Relaxed structures: Fm-3m Fe3Al(111) on I4/mmm VNi3(101)

4 cells of Fe3Al(111) on 4 of VNi3(101), with [1-21] along [010]; the film is strained by −1.1% and −2.7% in the plane and +2.1% along its normal. The learned potential PET-MAD placed the film on the substrate, for up to three pairs of terminations. DFT then relaxed up to 6 Å on each side of the interface, with the rest of the substrate held and the rest of the film rigid, and the same atoms of each slab alone.

The interface (16 Al, 48 Fe, 48 Ni and 16 V atoms), relaxed in r2SCAN+rVV10:
128
Lattice="-6.968 0 0 0 -7.9173 0 0 0 38.4" pbc="T T F"
Ni -5.227 -7.709 6.58
Ni -1.743 -7.709 6.58
Ni -3.485 -3.75 6.58
Ni -0.001 -3.75 6.58
Ni -5.226 -5.332 7.197
Ni -1.742 -5.332 7.197
Ni -3.484 -1.373 7.197
Ni 0 -1.373 7.197
Ni -3.484 -6.916 7.985
Ni 0 -6.916 7.985
Ni -5.226 -2.957 7.985
Ni -1.742 -2.957 7.985
V -3.485 -4.585 8.688
V -0.001 -4.585 8.688
V -5.227 -0.627 8.688
V -1.743 -0.627 8.688
Ni -5.226 -6.178 9.546
Ni -1.742 -6.178 9.546
Ni -3.484 -2.22 9.546
Ni 0 -2.22 9.546
Ni -3.483 -7.771 10.296
Ni 0.001 -7.771 10.296
Ni -5.225 -3.812 10.296
Ni -1.741 -3.812 10.296
Ni -3.483 -5.418 11.076
Ni 0 -5.418 11.076
Ni -5.226 -1.459 11.076
Ni -1.742 -1.459 11.076
V -5.226 -7.025 11.834
V -1.742 -7.025 11.834
V -3.484 -3.066 11.834
V 0 -3.066 11.834
Ni -5.226 -4.662 12.617
Ni -1.742 -4.662 12.617
Ni -3.484 -0.704 12.617
Ni 0 -0.704 12.617
Ni -3.459 -6.255 13.386
Ni -0.011 -6.26 13.367
Ni -1.782 -2.325 13.391
Ni -5.197 -2.306 13.475
Ni -5.189 -7.826 14.123
Ni -1.756 -7.889 14.155
Ni -3.475 -3.903 14.228
Ni -0.004 -3.901 14.159
V -5.179 -5.444 14.936
V -0.099 -1.609 14.91
V -1.796 -5.548 15.027
V -3.429 -1.559 15.113
Ni -6.96 -7.093 15.565
Ni -3.402 -7.113 15.702
Ni -1.763 -3.137 15.767
Ni -5.201 -3.217 15.895
Ni -5.45 -0.928 16.276
Ni -0.082 -4.767 16.398
Ni -1.571 -0.706 16.619
Ni -3.404 -4.684 16.749
Ni -5.17 -6.519 17.022
Ni -0.076 -2.556 17.476
Ni -3.746 -0.582 17.732
Ni -0.514 -6.58 17.779
V -2.564 -2.641 18.007
V -2.774 -6.44 18.148
V -5.735 -4.581 18.312
V -6.182 -0.499 18.408
Fe -1.311 -4.533 18.931
Fe -4.835 -2.517 18.969
Fe -1.512 -0.611 19.093
Fe -4.872 -6.569 19.333
Fe -3.627 -4.501 19.912
Fe -0.206 -2.588 19.987
Fe -0.273 -6.513 20.131
Fe -3.736 -0.608 20.135
Fe -2.579 -6.504 20.742
Fe -5.979 -4.551 20.732
Fe -2.509 -2.586 20.664
Fe -6.063 -0.593 20.815
Al -1.345 -4.539 21.567
Al -4.818 -2.58 21.572
Al -1.418 -0.596 21.645
Al -4.867 -6.531 21.764
Fe -0.23 -6.527 22.538
Fe -3.642 -4.535 22.476
Fe -0.166 -2.569 22.484
Fe -3.694 -0.621 22.551
Fe -2.516 -6.534 23.33
Fe -5.954 -4.552 23.317
Fe -2.469 -2.577 23.303
Fe -5.984 -0.591 23.354
Fe -1.294 -4.553 24.128
Fe -4.771 -2.58 24.13
Fe -4.79 -6.528 24.214
Fe -1.307 -0.599 24.166
Al -0.107 -6.533 25.013
Al -3.591 -4.554 25.013
Al -0.107 -2.575 25.013
Al -3.591 -0.595 25.013
Fe -2.429 -6.533 25.861
Fe -5.913 -4.554 25.861
Fe -2.429 -2.575 25.861
Fe -5.913 -0.595 25.861
Fe -4.752 -6.533 26.709
Fe -1.268 -4.554 26.709
Fe -4.752 -2.575 26.709
Fe -1.268 -0.595 26.709
Fe -0.107 -6.533 27.558
Fe -3.591 -4.554 27.558
Fe -0.107 -2.575 27.558
Fe -3.591 -0.595 27.558
Al -2.429 -6.533 28.406
Al -5.913 -4.554 28.406
Al -2.429 -2.575 28.406
Al -5.913 -0.595 28.406
Fe -4.752 -6.533 29.254
Fe -1.268 -4.554 29.254
Fe -4.752 -2.575 29.254
Fe -1.268 -0.595 29.254
Fe -0.107 -6.533 30.102
Fe -3.591 -4.554 30.102
Fe -0.107 -2.575 30.102
Fe -3.591 -0.595 30.102
Fe -2.429 -6.533 30.95
Fe -5.913 -4.554 30.95
Fe -2.429 -2.575 30.95
Fe -5.913 -0.595 30.95
Al -4.752 -6.533 31.799
Al -1.268 -4.554 31.799
Al -4.752 -2.575 31.799
Al -1.268 -0.595 31.799

The strained slab of Fm-3m Fe3Al(111) alone (16 Al and 48 Fe atoms), relaxed in r2SCAN+rVV10:
64
Lattice="-6.968 0 0 0 -7.9173 0 0 0 25.92" pbc="T T F"
Fe -4.943 -6.543 6.702
Fe -1.463 -4.56 6.702
Fe -4.943 -2.581 6.702
Fe -1.464 -0.603 6.702
Fe -0.261 -6.543 7.653
Fe -3.746 -4.564 7.653
Fe -0.261 -2.585 7.653
Fe -3.746 -0.605 7.652
Fe -2.574 -6.544 8.155
Fe -6.059 -4.565 8.156
Fe -2.574 -2.586 8.155
Fe -6.059 -0.606 8.156
Al -4.893 -6.544 9.216
Al -1.409 -4.564 9.217
Al -4.893 -2.585 9.217
Al -1.409 -0.606 9.217
Fe -0.237 -6.544 10.058
Fe -3.721 -4.564 10.058
Fe -0.237 -2.585 10.058
Fe -3.721 -0.606 10.059
Fe -2.548 -6.544 10.866
Fe -6.032 -4.565 10.867
Fe -2.548 -2.585 10.866
Fe -6.032 -0.606 10.866
Fe -4.861 -6.544 11.696
Fe -1.377 -4.564 11.696
Fe -4.861 -2.585 11.696
Fe -1.377 -0.606 11.696
Al -0.195 -6.544 12.536
Al -3.679 -4.564 12.536
Al -0.195 -2.585 12.536
Al -3.679 -0.606 12.536
Fe -2.518 -6.544 13.384
Fe -6.002 -4.564 13.384
Fe -2.518 -2.585 13.384
Fe -6.002 -0.606 13.384
Fe -4.841 -6.544 14.232
Fe -1.357 -4.564 14.232
Fe -4.841 -2.585 14.232
Fe -1.357 -0.606 14.232
Fe -0.195 -6.544 15.081
Fe -3.679 -4.564 15.081
Fe -0.195 -2.585 15.081
Fe -3.679 -0.606 15.081
Al -2.518 -6.544 15.929
Al -6.002 -4.564 15.929
Al -2.518 -2.585 15.929
Al -6.002 -0.606 15.929
Fe -4.841 -6.544 16.777
Fe -1.357 -4.564 16.777
Fe -4.841 -2.585 16.777
Fe -1.357 -0.606 16.777
Fe -0.195 -6.544 17.625
Fe -3.679 -4.564 17.625
Fe -0.195 -2.585 17.625
Fe -3.679 -0.606 17.625
Fe -2.518 -6.544 18.473
Fe -6.002 -4.564 18.473
Fe -2.518 -2.585 18.473
Fe -6.002 -0.606 18.473
Al -4.841 -6.544 19.321
Al -1.357 -4.564 19.321
Al -4.841 -2.585 19.321
Al -1.357 -0.606 19.321

The interface (16 Al, 48 Fe, 48 Ni and 16 V atoms), relaxed in r2SCAN+rVV10:
128
Lattice="-6.968 0 0 0 -7.9173 0 0 0 38.4" pbc="T T F"
Ni -5.227 -5.368 6.541
Ni -1.742 -5.368 6.541
Ni -3.485 -1.41 6.541
Ni -0.001 -1.41 6.541
Ni -6.967 -6.959 7.317
Ni -3.483 -6.959 7.317
Ni -5.225 -3 7.317
Ni -1.741 -3 7.317
V -6.966 -4.564 7.943
V -3.482 -4.564 7.943
V -5.224 -0.606 7.943
V -1.74 -0.606 7.943
Ni -5.226 -6.182 8.828
Ni -1.742 -6.182 8.828
Ni -3.484 -2.224 8.828
Ni 0 -2.224 8.828
Ni -3.484 -7.774 9.588
Ni 0 -7.774 9.588
Ni -5.226 -3.816 9.588
Ni -1.742 -3.816 9.588
Ni -3.484 -5.406 10.337
Ni 0 -5.406 10.337
Ni -5.226 -1.448 10.337
Ni -1.742 -1.448 10.337
V -5.227 -7.015 11.125
V -1.743 -7.015 11.125
V -3.485 -3.057 11.125
V -0.001 -3.057 11.125
Ni -5.226 -4.662 11.893
Ni -1.742 -4.662 11.893
Ni -3.484 -0.704 11.893
Ni 0 -0.704 11.893
Ni -3.484 -6.258 12.675
Ni 0 -6.258 12.675
Ni -5.226 -2.3 12.675
Ni -1.742 -2.3 12.675
Ni -1.767 -7.856 13.464
Ni -5.224 -7.846 13.458
Ni -3.488 -3.914 13.471
Ni -0.003 -3.905 13.469
V -1.796 -5.519 14.23
V -3.494 -1.539 14.225
V -0.009 -1.51 14.227
V -5.208 -5.506 14.283
Ni -0.024 -7.097 14.982
Ni -5.205 -3.151 14.987
Ni -1.764 -3.154 15.004
Ni -3.514 -7.069 15.078
Ni -0.107 -4.802 15.777
Ni -5.195 -0.785 15.769
Ni -1.828 -0.786 15.812
Ni -3.448 -4.749 15.964
Ni -6.943 -2.41 16.435
Ni -1.774 -6.325 16.632
Ni -3.434 -2.387 16.584
Ni -5.339 -6.428 16.681
V -5.367 -4.147 17.183
V -0.171 -0.047 17.252
V -1.583 -3.747 17.429
V -3.549 -7.688 17.679
Ni -5.18 -1.75 17.927
Ni -0.123 -5.637 18.288
Ni -3.698 -3.712 18.64
Ni -0.479 -1.844 18.682
Fe -2.529 -5.749 18.952
Fe -2.739 -1.633 18.998
Fe -5.837 -7.662 19.112
Fe -6.12 -3.654 19.293
Fe -1.301 -7.654 19.897
Fe -4.844 -5.642 19.945
Fe -1.479 -3.742 20.094
Fe -4.906 -1.758 20.232
Fe -3.65 -7.643 20.602
Fe -0.176 -5.689 20.736
Fe -3.749 -3.753 20.963
Fe -0.261 -1.71 20.968
Al -2.483 -5.738 21.594
Al -5.945 -7.642 21.652
Al -2.605 -1.703 21.65
Al -6.065 -3.726 21.787
Fe -1.313 -7.697 22.499
Fe -4.779 -5.689 22.527
Fe -1.412 -3.706 22.547
Fe -4.856 -1.723 22.62
Fe -3.621 -7.665 23.339
Fe -0.146 -5.697 23.335
Fe -3.672 -3.709 23.422
Fe -0.168 -1.742 23.427
Fe -5.923 -7.663 24.188
Fe -2.441 -5.697 24.166
Fe -2.463 -1.724 24.203
Fe -5.95 -3.728 24.261
Al -1.256 -7.671 25.061
Al -4.74 -5.692 25.061
Al -1.256 -3.712 25.061
Al -4.74 -1.733 25.061
Fe -3.579 -7.671 25.909
Fe -0.095 -5.692 25.909
Fe -3.579 -3.712 25.909
Fe -0.095 -1.733 25.909
Fe -5.901 -7.671 26.758
Fe -2.417 -5.692 26.758
Fe -5.901 -3.712 26.758
Fe -2.417 -1.733 26.758
Fe -1.256 -7.671 27.606
Fe -4.74 -5.692 27.606
Fe -1.256 -3.712 27.606
Fe -4.74 -1.733 27.606
Al -3.579 -7.671 28.454
Al -0.095 -5.692 28.454
Al -3.579 -3.712 28.454
Al -0.095 -1.733 28.454
Fe -5.901 -7.671 29.302
Fe -2.417 -5.692 29.302
Fe -5.901 -3.712 29.302
Fe -2.417 -1.733 29.302
Fe -1.256 -7.671 30.15
Fe -4.74 -5.692 30.15
Fe -1.256 -3.712 30.15
Fe -4.74 -1.733 30.15
Fe -3.579 -7.671 30.998
Fe -0.095 -5.692 30.998
Fe -3.579 -3.712 30.998
Fe -0.095 -1.733 30.998
Al -5.901 -7.671 31.847
Al -2.417 -5.692 31.847
Al -5.901 -3.712 31.847
Al -2.417 -1.733 31.847

The interface (16 Al, 48 Fe, 48 Ni and 16 V atoms), relaxed in r2SCAN+rVV10:
128
Lattice="-6.968 0 0 0 -7.9173 0 0 0 38.4" pbc="T T F"
Ni -5.228 -4.6 6.537
Ni -1.744 -4.6 6.537
Ni -3.486 -0.641 6.537
Ni -0.002 -0.641 6.537
V -3.485 -6.124 7.273
V -0.001 -6.124 7.273
V -5.227 -2.165 7.273
V -1.743 -2.165 7.273
Ni -5.228 -7.7 7.973
Ni -1.744 -7.7 7.973
Ni -3.486 -3.741 7.973
Ni -0.002 -3.741 7.973
Ni -5.226 -5.358 8.787
Ni -1.742 -5.358 8.787
Ni -3.484 -1.399 8.787
Ni 0 -1.399 8.787
Ni -3.483 -6.942 9.561
Ni 0 -6.942 9.561
Ni -5.226 -2.984 9.561
Ni -1.742 -2.984 9.561
V -3.485 -4.578 10.362
V -0.001 -4.578 10.362
V -5.227 -0.619 10.362
V -1.743 -0.619 10.362
Ni -5.227 -6.187 11.122
Ni -1.742 -6.187 11.122
Ni -3.485 -2.229 11.122
Ni -0.001 -2.229 11.122
Ni -3.484 -7.792 11.892
Ni 0 -7.792 11.892
Ni -5.226 -3.833 11.892
Ni -1.742 -3.833 11.892
Ni -3.484 -5.429 12.674
Ni 0 -5.429 12.674
Ni -5.226 -1.47 12.674
Ni -1.742 -1.47 12.674
V -5.242 -7.028 13.469
V -1.733 -7.015 13.46
V -6.962 -3.086 13.463
V -3.486 -3.079 13.464
Ni -5.251 -4.684 14.23
Ni -6.957 -0.704 14.213
Ni -3.493 -0.709 14.225
Ni -1.721 -4.679 14.289
Ni -3.475 -6.279 14.971
Ni -5.23 -2.33 15.01
Ni -1.701 -2.311 14.967
Ni 0 -6.271 15.079
Ni -5.267 -7.884 15.819
Ni -1.709 -7.848 15.755
Ni -3.562 -3.962 15.767
Ni -6.895 -3.908 15.89
V -3.456 -1.597 16.469
V -5.218 -5.522 16.645
V -6.911 -1.538 16.566
V -1.735 -5.546 16.685
Ni -1.849 -3.273 17.128
Ni -3.531 -7.088 17.205
Ni -6.962 -6.982 17.546
Ni -5.142 -3.026 17.475
Ni -1.707 -0.9 17.949
Ni -3.533 -4.831 18.256
Ni -4.119 -0.954 18.586
Ni -0.297 -2.853 18.685
Fe -6.147 -4.898 18.877
Fe -2.263 -6.834 19.099
Fe -6.304 -0.801 19.093
Fe -2.756 -2.789 19.204
Fe -4.763 -6.747 19.711
Fe -1.429 -4.761 19.996
Fe -5.035 -2.871 20.07
Fe -1.5 -0.942 20.278
Fe -0.145 -6.795 20.511
Fe -3.714 -4.833 20.72
Fe -3.819 -0.816 20.925
Fe -0.311 -2.888 21.001
Al -2.455 -6.769 21.632
Al -5.997 -4.886 21.571
Al -6.145 -0.848 21.71
Al -2.652 -2.859 21.751
Fe -4.812 -6.84 22.445
Fe -1.316 -4.803 22.517
Fe -4.936 -2.861 22.548
Fe -1.439 -0.866 22.637
Fe -0.158 -6.802 23.34
Fe -3.658 -4.841 23.32
Fe -0.216 -2.838 23.439
Fe -3.711 -0.887 23.416
Fe -2.467 -6.81 24.175
Fe -5.95 -4.833 24.155
Fe -2.506 -2.869 24.243
Fe -5.982 -0.861 24.226
Al -4.774 -6.812 25.054
Al -1.29 -4.832 25.054
Al -4.774 -2.853 25.054
Al -1.29 -0.874 25.054
Fe -0.129 -6.812 25.902
Fe -3.613 -4.832 25.902
Fe -0.129 -2.853 25.902
Fe -3.613 -0.874 25.902
Fe -2.451 -6.812 26.75
Fe -5.936 -4.832 26.75
Fe -2.451 -2.853 26.75
Fe -5.936 -0.874 26.75
Fe -4.774 -6.812 27.599
Fe -1.29 -4.832 27.599
Fe -4.774 -2.853 27.599
Fe -1.29 -0.874 27.599
Al -0.129 -6.812 28.447
Al -3.613 -4.832 28.447
Al -0.129 -2.853 28.447
Al -3.613 -0.874 28.447
Fe -2.451 -6.812 29.295
Fe -5.936 -4.832 29.295
Fe -2.451 -2.853 29.295
Fe -5.936 -0.874 29.295
Fe -4.774 -6.812 30.143
Fe -1.29 -4.832 30.143
Fe -4.774 -2.853 30.143
Fe -1.29 -0.874 30.143
Fe -0.129 -6.812 30.991
Fe -3.613 -4.832 30.991
Fe -0.129 -2.853 30.991
Fe -3.613 -0.874 30.991
Al -2.451 -6.812 31.84
Al -5.936 -4.832 31.84
Al -2.451 -2.853 31.84
Al -5.936 -0.874 31.84
